Relaxed point defects in Cd3Zn2TeSe4 (Imm2)

Each is one defect in a periodic cell, named by the atoms that it adds and removes. Nearby atoms may have rearranged, and its site needn't be the most stable one. Unless it was free, the lattice is the bulk crystal's, which may come from another functional.

Cr in place of one Cd atom (Cd14CrSe20Te5Zn10, charge +4, atomic moments summing to 1.9 μB), relaxed in r2SCAN+rVV10:
50
Lattice="-8.4308 0 -5.9294 -2.1077 10.7387 -2.9647 4.2154 0 -11.8589" pbc="T T T"
Te -4.238 10.58 -18.882
Zn -4.227 4.401 -17.596
Cr -4.187 8.309 -17.643
Se -2.105 4.532 -16.347
Se -6.151 8.224 -16.302
Se -2.329 8.336 -16.166
Cd -2.317 10.737 -15.003
Cd -2.118 2.514 -14.714
Zn -6.311 6.208 -14.622
Zn -2.206 6.263 -14.643
Se -0.058 6.221 -13.415
Se -4.249 6.253 -13.284
Se -4.282 2.478 -13.223
Se -0.074 2.359 -13.097
Te -7.715 10.711 -13.052
Te -0.281 10.727 -13.116
Cd -4.129 -0.001 -12.661
Cd 4.068 0.039 -11.852
Cd -0.049 8.269 -11.821
Zn -0.095 4.404 -11.723
Zn -4.25 4.401 -11.622
Cd -8.355 8.26 -11.605
Cd -4.207 8.259 -11.562
Se 2.048 4.526 -10.461
Se -6.338 4.48 -10.296
Se -2.139 4.482 -10.337
Se -2.008 8.385 -10.081
Te -2.706 0.001 -10.028
Se -6.292 8.372 -9.976
Cd 2.002 2.482 -8.841
Zn -6.239 6.333 -8.676
Zn -2.075 6.342 -8.707
Cd -6.12 10.691 -8.748
Cd -6.223 2.448 -8.631
Cd -2.191 2.506 -8.59
Se -4.162 6.203 -7.358
Se 0.036 6.26 -7.39
Se -8.439 6.433 -7.279
Se -8.373 2.385 -7.108
Se 0.009 2.372 -7.137
Se -4.221 2.316 -6.931
Cd 0.058 0.021 -6.053
Cd -4.189 8.282 -5.783
Zn -4.126 4.412 -5.68
Zn 0.017 4.402 -5.739
Se -2.034 4.54 -4.357
Se -2.098 8.449 -4.182
Te -1.833 0.036 -4.038
Zn -2.147 6.439 -2.824
Cd -2.092 2.496 -2.71

Cr in place of one Cd atom (Cd14CrSe20Te5Zn10, charge +2, atomic moments summing to 1.9 μB), loosely relaxed in r2SCAN+rVV10:
50
Lattice="-8.4308 0 -5.9294 -2.1077 10.7387 -2.9647 4.2154 0 -11.8589" pbc="T T T"
Te -4.376 10.709 -19.092
Zn -4.241 4.392 -17.578
Cd -4.244 8.213 -17.618
Se -2.106 4.487 -16.332
Se -2.128 8.376 -16.07
Se -6.326 8.384 -16.041
Cd -6.265 10.725 -14.787
Cd -2.143 2.466 -14.659
Zn -6.342 6.35 -14.663
Zn -2.167 6.342 -14.691
Se -0.039 6.245 -13.366
Se -4.241 6.214 -13.345
Se -4.212 2.332 -13.058
Se -0.013 2.367 -13.119
Te -8.453 10.727 -13.06
Cd 0.02 0.01 -11.946
Zn -4.226 4.381 -11.691
Zn -0.045 4.387 -11.715
Cd -8.413 8.318 -11.667
Cd -4.218 8.273 -11.701
Cd 0.011 8.272 -11.691
Se -2.119 4.527 -10.376
Se 2.072 4.495 -10.392
Se -6.316 4.475 -10.328
Te 2.283 0.006 -10.235
Te -2.005 0.002 -10.059
Se -6.316 8.353 -10.092
Se -2.093 8.4 -10.138
Cd -6.356 10.736 -8.988
Cd -6.3 2.398 -8.703
Cd -2.098 2.47 -8.739
Cd 2.126 2.481 -8.7
Zn -6.277 6.337 -8.715
Zn -2.083 6.38 -8.746
Se -8.426 6.175 -7.423
Se -4.167 6.268 -7.374
Se -0.004 6.257 -7.381
Se 0.013 2.361 -7.156
Se -4.197 2.376 -7.135
Se -8.427 2.2 -7.007
Cr -8.408 0.001 -5.978
Cd -0.044 0.008 -5.963
Zn -4.183 4.397 -5.769
Zn 0.044 4.387 -5.776
Cd -4.201 8.332 -5.741
Se -2.069 4.531 -4.428
Te -2.182 0.015 -4.16
Se -2.105 8.535 -4.023
Cd -2.094 2.447 -2.796
Zn -2.128 6.322 -2.754

Cr in place of one Cd atom (Cd14CrSe20Te5Zn10, atomic moments summing to 3.3 μB), loosely relaxed in r2SCAN+rVV10:
50
Lattice="-8.4308 0 -5.9294 -2.1077 10.7387 -2.9647 4.2154 0 -11.8589" pbc="T T T"
Te -4.39 10.731 -19.026
Zn -4.216 4.384 -17.645
Cd -4.219 8.313 -17.613
Se -2.108 4.499 -16.299
Se -6.316 8.38 -16.009
Se -2.097 8.381 -16.049
Cd -2.124 2.422 -14.663
Zn -6.331 6.344 -14.664
Zn -2.117 6.357 -14.671
Se -4.218 6.232 -13.331
Se -0.003 6.241 -13.336
Se 0.001 2.355 -13.1
Te -4.12 10.737 -13.053
Se -4.212 2.355 -13.048
Te -8.433 10.734 -13.032
Cd 0.117 0.007 -11.882
Cd -4.179 0.002 -11.829
Zn -4.218 4.387 -11.694
Zn -0.001 4.381 -11.715
Cd -8.451 8.279 -11.682
Cd -4.213 8.3 -11.685
Cd 0.027 8.317 -11.697
Se -6.328 4.5 -10.369
Se -2.102 4.494 -10.37
Se 2.108 4.494 -10.372
Te 2.28 0.006 -10.137
Se -6.327 8.378 -10.111
Se -2.089 8.383 -10.119
Cd -6.436 10.734 -8.904
Cd -2.145 10.729 -8.882
Cd -6.349 2.446 -8.71
Cd -2.108 2.433 -8.714
Cd 2.119 2.424 -8.723
Zn -6.332 6.356 -8.74
Zn -2.111 6.356 -8.749
Se -8.431 6.245 -7.403
Se -4.213 6.235 -7.412
Se -0.006 6.227 -7.411
Se -8.438 2.326 -7.102
Se 0.012 2.343 -7.14
Se -4.223 2.353 -7.14
Te -4.301 10.733 -7.125
Zn -4.22 4.384 -5.778
Zn 0.001 4.378 -5.781
Cd -4.174 8.288 -5.751
Se -2.105 4.506 -4.451
Se -2.097 8.418 -4.129
Cd -2.079 2.446 -2.803
Zn -2.111 6.361 -2.816
Cr 0.01 0.006 -0.103

Cr in place of one Cd atom (Cd14CrSe20Te5Zn10, charge -2, atomic moments summing to 3.3 μB), loosely relaxed in r2SCAN+rVV10:
50
Lattice="-8.4308 0 -5.9294 -2.1077 10.7387 -2.9647 4.2154 0 -11.8589" pbc="T T T"
Zn -4.204 4.396 -17.656
Cd -4.209 8.402 -17.659
Se -2.105 4.492 -16.287
Te -2.271 0.009 -16.154
Se -6.321 8.367 -16.04
Se -2.118 8.375 -16.043
Cd -6.319 10.737 -14.849
Cd -2.09 2.356 -14.696
Zn -6.331 6.344 -14.681
Zn -2.112 6.356 -14.671
Se -4.22 6.242 -13.339
Se -0.008 6.251 -13.325
Se -4.198 2.368 -13.075
Se -0.006 2.367 -13.076
Te -4.175 10.738 -13.065
Te 0.103 10.729 -13.109
Cd 0.09 0.002 -11.876
Zn -4.212 4.388 -11.712
Zn 0.001 4.392 -11.709
Cd -8.456 8.287 -11.651
Cd -4.22 8.309 -11.686
Cd -0.017 8.351 -11.693
Se -6.315 4.5 -10.371
Se -2.104 4.49 -10.367
Se 2.114 4.49 -10.377
Te -6.312 0.001 -10.053
Se -6.315 8.379 -10.089
Se -2.116 8.362 -10.085
Cd -2.12 10.733 -8.886
Cd -2.086 2.424 -8.708
Cd 2.116 2.386 -8.749
Cd -6.337 2.451 -8.686
Zn -6.333 6.35 -8.735
Zn -2.109 6.333 -8.726
Se -4.218 6.22 -7.4
Se 0.002 6.233 -7.402
Se -8.427 6.266 -7.395
Se -8.417 2.355 -7.097
Se -4.197 2.354 -7.128
Se 0.024 2.357 -7.125
Te -4.236 10.732 -7.078
Cd -4.257 0.001 -5.891
Zn -4.217 4.375 -5.758
Zn 0 4.385 -5.765
Cd -4.18 8.273 -5.721
Se -2.106 4.49 -4.431
Se -2.105 8.384 -4.131
Zn -2.112 6.356 -2.812
Cd -2.064 2.443 -2.748
Cr -0.08 0.003 -0.236

Cr in place of one Cd atom (Cd14CrSe20Te5Zn10, charge -1, atomic moments summing to 3.8 μB), loosely relaxed in r2SCAN+rVV10:
50
Lattice="-8.4308 0 -5.9294 -2.1077 10.7387 -2.9647 4.2154 0 -11.8589" pbc="T T T"
Zn -4.208 4.394 -17.655
Cd -4.201 8.385 -17.643
Se -2.105 4.494 -16.285
Te -2.265 0.007 -16.11
Se -6.317 8.37 -16.032
Se -2.108 8.376 -16.035
Cd -6.32 10.736 -14.833
Cd -2.086 2.37 -14.68
Zn -6.332 6.346 -14.671
Zn -2.106 6.355 -14.667
Se -4.216 6.241 -13.331
Se -0.002 6.245 -13.319
Se -4.205 2.36 -13.071
Se 0.008 2.358 -13.073
Te -4.173 10.736 -13.065
Te 0.136 10.729 -13.112
Te -8.424 10.736 -13.023
Cd 0.105 0 -11.858
Zn -4.213 4.382 -11.709
Zn 0.005 4.383 -11.708
Cd -8.473 8.286 -11.653
Cd -4.221 8.311 -11.684
Cd -0.004 8.353 -11.701
Se -6.319 4.501 -10.378
Se -2.104 4.49 -10.364
Se 2.114 4.487 -10.363
Se -6.325 8.383 -10.103
Se -2.108 8.373 -10.097
Cd -2.124 10.734 -8.88
Cd -2.103 2.421 -8.712
Cd 2.111 2.374 -8.748
Cd -6.349 2.451 -8.698
Zn -2.118 6.346 -8.734
Zn -6.335 6.355 -8.743
Se -4.223 6.229 -7.406
Se -0.005 6.235 -7.405
Se -8.425 6.268 -7.396
Se -8.417 2.36 -7.105
Se -4.21 2.357 -7.136
Se 0.013 2.351 -7.133
Te -4.246 10.731 -7.099
Cd -4.286 0.003 -5.897
Zn -4.222 4.383 -5.766
Zn -0.005 4.384 -5.774
Cd -4.181 8.283 -5.729
Se -2.107 4.489 -4.439
Se -2.113 8.382 -4.133
Cd -2.061 2.438 -2.762
Zn -2.11 6.354 -2.816
Cr -0.028 0.005 -0.234

Cr in place of one Cd atom (Cd14CrSe20Te5Zn10, charge +1, atomic moments summing to 2.7 μB), loosely relaxed in r2SCAN+rVV10:
50
Lattice="-8.4308 0 -5.9294 -2.1077 10.7387 -2.9647 4.2154 0 -11.8589" pbc="T T T"
Te -4.424 10.73 -19.16
Cd -4.258 8.304 -17.655
Zn -4.232 4.442 -17.56
Se -2.097 4.512 -16.301
Se -2.146 8.378 -16.071
Se -6.325 8.404 -16.023
Cd -2.159 2.422 -14.702
Zn -6.343 6.36 -14.663
Zn -2.134 6.358 -14.666
Se -4.232 6.22 -13.337
Se -0.02 6.236 -13.334
Se -4.22 2.333 -13.064
Se -0.042 2.361 -13.122
Te -8.457 10.733 -13.003
Cd 0.034 0.008 -11.938
Cd -4.179 0.004 -11.801
Zn -4.226 4.372 -11.696
Zn -0.047 4.378 -11.71
Cd -4.198 8.279 -11.692
Cd 0.043 8.331 -11.732
Cd -8.433 8.292 -11.64
Se -2.124 4.512 -10.362
Se 2.065 4.509 -10.373
Te 2.313 0.008 -10.29
Se -6.318 4.479 -10.33
Te -2.003 0.002 -10.06
Se -6.301 8.356 -10.096
Se -2.063 8.404 -10.14
Cd -6.362 10.734 -8.958
Cd 2.135 2.423 -8.76
Cd -6.343 2.428 -8.665
Cd -2.094 2.457 -8.716
Zn -6.285 6.345 -8.71
Zn -2.081 6.383 -8.75
Se -8.419 6.211 -7.402
Se -0.003 6.249 -7.378
Se -4.168 6.256 -7.379
Se 0.039 2.341 -7.161
Se -4.202 2.371 -7.13
Te -4.287 10.735 -7.1
Se -8.447 2.325 -6.99
Cd -0.035 0 -5.929
Zn -4.191 4.391 -5.758
Zn 0.038 4.368 -5.78
Cd -4.196 8.302 -5.717
Se -2.069 4.48 -4.432
Se -2.107 8.405 -4.032
Cr -2.094 10.737 -3.211
Cd -2.093 2.433 -2.765
Zn -2.116 6.279 -2.762

Cr in place of one Cd atom (Cd14CrSe20Te5Zn10, charge +1, atomic moments summing to 2.7 μB), loosely relaxed in HSE06:
50
Lattice="-8.4308 0 -5.9294 -2.1077 10.7387 -2.9647 4.2154 0 -11.8589" pbc="T T T"
Te -4.458 10.724 -19.161
Cd -4.268 8.319 -17.651
Zn -4.226 4.451 -17.566
Se -2.093 4.498 -16.295
Se -2.15 8.392 -16.079
Se -6.328 8.42 -16.028
Cd -2.162 2.411 -14.702
Zn -6.344 6.372 -14.658
Zn -2.146 6.362 -14.671
Se -4.236 6.232 -13.323
Se -0.03 6.254 -13.333
Se -4.22 2.318 -13.072
Se -0.04 2.35 -13.13
Te -8.456 10.729 -13.012
Te -4.126 10.738 -13.04
Cd 0.033 0.007 -11.931
Cd -4.191 0.004 -11.793
Zn -4.217 4.362 -11.698
Zn -0.036 4.377 -11.72
Cd -4.203 8.294 -11.685
Cd 0.04 8.346 -11.727
Cd -8.441 8.309 -11.634
Se -2.112 4.497 -10.358
Se 2.075 4.498 -10.359
Te 2.365 0.007 -10.309
Se -6.312 4.459 -10.324
Se -6.308 8.365 -10.096
Se -2.067 8.413 -10.139
Cd -6.369 10.734 -8.948
Cd 2.136 2.405 -8.759
Cd -6.34 2.412 -8.666
Cd -2.091 2.442 -8.716
Zn -6.29 6.34 -8.71
Zn -2.08 6.382 -8.745
Se -8.42 6.236 -7.395
Se -4.173 6.274 -7.37
Se -0.003 6.264 -7.364
Se 0.039 2.336 -7.16
Se -4.201 2.361 -7.136
Te -4.29 10.73 -7.11
Se -8.445 2.336 -7
Cd -0.033 0 -5.918
Zn -4.182 4.391 -5.761
Zn 0.044 4.369 -5.772
Cd -4.201 8.318 -5.711
Se -2.071 4.463 -4.416
Se -2.109 8.393 -4.035
Cr -2.068 10.737 -3.266
Cd -2.091 2.415 -2.764
Zn -2.12 6.274 -2.752

Cr in place of one Cd atom (Cd14CrSe20Te5Zn10, atomic moments summing to 3.4 μB), loosely relaxed in HSE06:
50
Lattice="-8.4308 0 -5.9294 -2.1077 10.7387 -2.9647 4.2154 0 -11.8589" pbc="T T T"
Te -4.403 10.724 -19.011
Zn -4.219 4.382 -17.643
Cd -4.222 8.316 -17.606
Se -2.105 4.487 -16.299
Se -2.1 8.391 -16.051
Se -6.321 8.39 -16.02
Cd -2.12 2.416 -14.663
Zn -6.322 6.348 -14.667
Zn -2.117 6.356 -14.672
Se -4.215 6.248 -13.322
Se -0.005 6.253 -13.327
Se -4.211 2.345 -13.064
Se 0.006 2.348 -13.104
Te -8.443 10.73 -13.053
Te -4.14 10.735 -13.069
Cd 0.103 0.007 -11.873
Cd -4.188 0.002 -11.834
Zn -4.205 4.381 -11.701
Zn -0.004 4.376 -11.716
Cd -8.456 8.3 -11.685
Cd -4.218 8.319 -11.684
Cd 0.018 8.328 -11.69
Se -6.313 4.491 -10.357
Se -2.101 4.479 -10.359
Se 2.104 4.48 -10.364
Te 2.287 0.002 -10.127
Se -6.334 8.386 -10.118
Se -2.097 8.391 -10.119
Cd -6.432 10.736 -8.899
Cd -2.141 10.732 -8.884
Cd -6.346 2.425 -8.72
Cd -2.106 2.416 -8.718
Cd 2.117 2.415 -8.723
Zn -6.33 6.361 -8.733
Zn -2.1 6.357 -8.746
Se 0.004 6.242 -7.4
Se -8.435 6.254 -7.397
Se -4.206 6.251 -7.404
Se -4.223 2.35 -7.151
Se -8.438 2.331 -7.12
Se 0.011 2.341 -7.146
Te -4.283 10.729 -7.136
Zn -4.206 4.384 -5.777
Zn 0.02 4.378 -5.778
Cd -4.186 8.307 -5.751
Se -2.093 4.49 -4.442
Se -2.103 8.416 -4.145
Cd -2.081 2.428 -2.809
Zn -2.117 6.358 -2.816
Cr 0.003 0.008 -0.077

Cr in place of one Cd atom (Cd14CrSe20Te5Zn10, charge -1, atomic moments summing to 3.9 μB), loosely relaxed in HSE06:
50
Lattice="-8.4308 0 -5.9294 -2.1077 10.7387 -2.9647 4.2154 0 -11.8589" pbc="T T T"
Zn -4.211 4.418 -17.635
Cd -4.211 8.4 -17.634
Se -2.097 4.481 -16.277
Te -2.274 0.007 -16.099
Se -6.33 8.376 -16.036
Se -2.116 8.386 -16.026
Cd -2.09 2.36 -14.678
Zn -6.321 6.347 -14.666
Zn -2.098 6.35 -14.663
Se -4.21 6.253 -13.317
Se -0.002 6.254 -13.303
Te 0.206 10.728 -13.165
Se 0.004 2.348 -13.066
Se -4.212 2.361 -13.08
Te -4.191 10.736 -13.079
Te -8.432 10.734 -13.043
Cd -4.221 0.002 -11.881
Cd 0.105 -0.001 -11.827
Zn -4.208 4.379 -11.701
Zn 0.006 4.378 -11.7
Cd -4.23 8.334 -11.678
Cd -0.012 8.386 -11.711
Cd -8.481 8.311 -11.649
Se -6.315 4.494 -10.357
Se -2.104 4.477 -10.351
Se 2.109 4.477 -10.346
Se -6.336 8.394 -10.103
Se -2.113 8.38 -10.102
Cd 2.111 2.345 -8.764
Cd -6.35 2.427 -8.697
Cd -2.107 2.401 -8.713
Zn -2.112 6.348 -8.727
Zn -6.346 6.365 -8.728
Se -4.225 6.246 -7.397
Se 0.003 6.248 -7.392
Se -8.44 6.29 -7.381
Se -4.215 2.343 -7.14
Se 0.013 2.349 -7.144
Se -8.42 2.411 -7.122
Te -4.248 10.726 -7.111
Cd -4.301 0.001 -5.881
Cd -0.02 -0.001 -5.918
Zn -4.212 4.377 -5.771
Zn 0.01 4.381 -5.768
Cd -4.202 8.307 -5.722
Se -2.105 4.454 -4.434
Se -2.123 8.337 -4.155
Cd -2.072 2.407 -2.759
Zn -2.118 6.329 -2.814
Cr 0.067 0.006 -0.324

Cr in place of one Cd atom (Cd14CrSe20Te5Zn10, charge +4, atomic moments summing to 2 μB), relaxed in HSE06:
50
Lattice="-8.4308 0 -5.9294 -2.1077 10.7387 -2.9647 4.2154 0 -11.8589" pbc="T T T"
Te -4.356 10.737 -19.055
Cd -4.259 8.256 -17.576
Zn -4.213 4.462 -17.496
Se -2.081 4.475 -16.282
Se -2.106 8.443 -16.091
Se -6.387 8.383 -16.043
Zn -2.154 6.38 -14.716
Cd -2.155 2.479 -14.605
Zn -6.382 6.362 -14.623
Se -4.248 6.203 -13.387
Se -0.027 6.215 -13.416
Se 0.008 2.3 -13.137
Se -4.285 2.362 -13.077
Te -9.062 10.735 -12.935
Cd -4.177 0.003 -12.028
Cd -0.079 0.01 -11.849
Zn -0.041 4.376 -11.765
Cd -4.229 8.243 -11.78
Cd 0.052 8.231 -11.793
Zn -4.236 4.415 -11.682
Cd -8.46 8.286 -11.532
Se -2.114 4.565 -10.415
Se 2.052 4.568 -10.416
Se -6.303 4.455 -10.28
Se -2.078 8.303 -10.262
Te 2.264 0.001 -10.225
Te -2.234 0.001 -10.069
Se -6.264 8.352 -10.078
Cd -6.528 10.723 -9.137
Cr -10.519 10.73 -8.922
Cd -2.13 2.511 -8.836
Cd 2.147 2.533 -8.822
Zn -2.077 6.347 -8.688
Cd -6.361 2.451 -8.58
Zn -6.27 6.317 -8.648
Se -8.397 6.215 -7.36
Se 0.012 2.476 -7.294
Se -4.151 6.267 -7.325
Se -0.016 6.294 -7.313
Se -4.16 2.347 -7.14
Te -3.432 10.712 -7.018
Se -8.418 2.259 -6.851
Cd -0.026 0.016 -6.68
Zn -4.174 4.379 -5.72
Zn 0.058 4.408 -5.709
Cd -4.116 8.268 -5.628
Se -2.051 4.428 -4.385
Se -2.091 8.466 -3.873
Cd -2.006 2.417 -2.687
Zn -2.078 6.215 -2.705

Cr in place of one Cd atom (Cd14CrSe20Te5Zn10, charge +2, atomic moments summing to 2 μB), relaxed in HSE06:
50
Lattice="-8.4308 0 -5.9294 -2.1077 10.7387 -2.9647 4.2154 0 -11.8589" pbc="T T T"
Te -4.413 10.708 -19.106
Zn -4.234 4.393 -17.572
Cd -4.251 8.222 -17.61
Se -2.101 4.482 -16.318
Se -2.129 8.384 -16.074
Se -6.33 8.403 -16.046
Cd -6.277 10.728 -14.78
Cd -2.145 2.463 -14.657
Zn -2.167 6.346 -14.681
Zn -6.345 6.362 -14.658
Se -0.033 6.262 -13.362
Se -4.245 6.227 -13.334
Te 0.191 10.736 -13.2
Se -4.21 2.316 -13.068
Se -0.01 2.358 -13.128
Te -8.455 10.724 -13.067
Cd 0.011 0.009 -11.947
Zn -4.214 4.369 -11.696
Zn -0.037 4.387 -11.723
Cd -8.417 8.338 -11.666
Cd -4.219 8.29 -11.699
Cd 0.008 8.277 -11.68
Se -2.109 4.512 -10.37
Se 2.077 4.487 -10.378
Se -6.31 4.456 -10.325
Te -2.014 0 -10.077
Se -6.317 8.361 -10.096
Se -2.098 8.414 -10.138
Cd -6.351 10.737 -8.985
Cd -6.292 2.378 -8.712
Cd -2.093 2.455 -8.741
Cd 2.129 2.471 -8.698
Zn -6.272 6.332 -8.717
Zn -2.08 6.384 -8.745
Se -8.418 6.187 -7.411
Se -4.164 6.289 -7.363
Se -0.005 6.275 -7.367
Se 0.015 2.355 -7.158
Se -4.193 2.368 -7.142
Se -8.426 2.209 -7.022
Cd -0.041 0.01 -5.953
Zn -4.179 4.399 -5.772
Zn 0.049 4.388 -5.773
Cd -4.208 8.353 -5.74
Se -2.071 4.507 -4.419
Te -2.181 0.016 -4.169
Se -2.111 8.521 -4.028
Cd -2.095 2.429 -2.801
Zn -2.123 6.307 -2.749
Cr -0.002 -0.001 -0.083

Cr in place of one Cd atom (Cd14CrSe20Te5Zn10, charge -2, atomic moments summing to 3.3 μB), relaxed in HSE06:
50
Lattice="-8.4308 0 -5.9294 -2.1077 10.7387 -2.9647 4.2154 0 -11.8589" pbc="T T T"
Cd -4.216 8.422 -17.659
Zn -4.202 4.408 -17.643
Se -2.093 4.479 -16.281
Te -2.314 0.01 -16.171
Se -6.32 8.375 -16.044
Se -2.123 8.381 -16.048
Cd -2.094 2.341 -14.702
Zn -6.317 6.346 -14.673
Zn -2.108 6.352 -14.669
Se -4.211 6.254 -13.322
Se -0.005 6.262 -13.316
Se -4.198 2.361 -13.085
Se -0.006 2.357 -13.084
Te 0.118 10.729 -13.102
Te -8.423 10.738 -13.031
Cd -4.223 0 -11.889
Cd 0.085 0 -11.866
Zn -4.198 4.381 -11.706
Zn 0.005 4.388 -11.712
Cd -4.222 8.329 -11.679
Cd -0.013 8.361 -11.688
Cd -8.462 8.309 -11.646
Se -6.301 4.486 -10.353
Se -2.095 4.478 -10.354
Se 2.113 4.48 -10.364
Te -2.091 0 -10.117
Se -6.321 8.386 -10.096
Se -2.116 8.37 -10.089
Cd -2.118 10.734 -8.885
Cd -6.339 2.429 -8.684
Cd -2.086 2.407 -8.709
Cd 2.118 2.377 -8.747
Zn -2.098 6.338 -8.719
Zn -6.331 6.355 -8.725
Se -4.213 6.241 -7.391
Se -8.428 6.285 -7.381
Se 0.014 6.251 -7.387
Se -4.198 2.346 -7.138
Se -8.418 2.38 -7.11
Se 0.023 2.353 -7.131
Te -4.232 10.73 -7.095
Cd -4.272 0 -5.885
Zn -4.2 4.375 -5.765
Zn 0.023 4.385 -5.763
Cd -4.189 8.297 -5.718
Se -2.093 4.465 -4.424
Se -2.111 8.355 -4.148
Cr -2.235 10.736 -3.252
Zn -2.11 6.34 -2.807
Cd -2.064 2.422 -2.748
